Relaxed structures from a DFT study of the 180° domain wall on (11-20) in wurtzite AlN

They can include metastable forms and reference structures, such as a clean host or a free molecule. Learned potentials proposed many of the starting structures, and made any amorphous part.

The unit cell (AlN), relaxed in r2SCAN+rVV10:
{"group": "P6_3mc", "cell": {"a": 3.135, "c": 4.944}, "sites": [["Al", "2b", "1/3", "2/3", 0.0578], ["N", "2b", "1/3", "2/3", 0.4422]]}

The unit cell (AlN), relaxed in LDA:
{"group": "P6_3mc", "cell": {"a": 3.119, "c": 4.913}, "sites": [["Al", "2b", "1/3", "2/3", 0.0575], ["N", "2b", "1/3", "2/3", 0.4425]]}

The unit cell (AlN), relaxed in HSE06:
{"group": "P6_3mc", "cell": {"a": 3.136, "c": 4.939}, "sites": [["Al", "2b", "1/3", "2/3", 0.0576], ["N", "2b", "1/3", "2/3", 0.4424]]}

The unit cell (AlN), relaxed in r2SCAN:
{"group": "P6_3mc", "cell": {"a": 3.138, "c": 4.951}, "sites": [["Al", "2b", "1/3", "2/3", 0.0578], ["N", "2b", "1/3", "2/3", 0.4422]]}

The unit cell (AlN), relaxed in PBEsol:
{"group": "P6_3mc", "cell": {"a": 3.144, "c": 4.952}, "sites": [["Al", "2b", "1/3", "2/3", 0.0575], ["N", "2b", "1/3", "2/3", 0.4425]]}
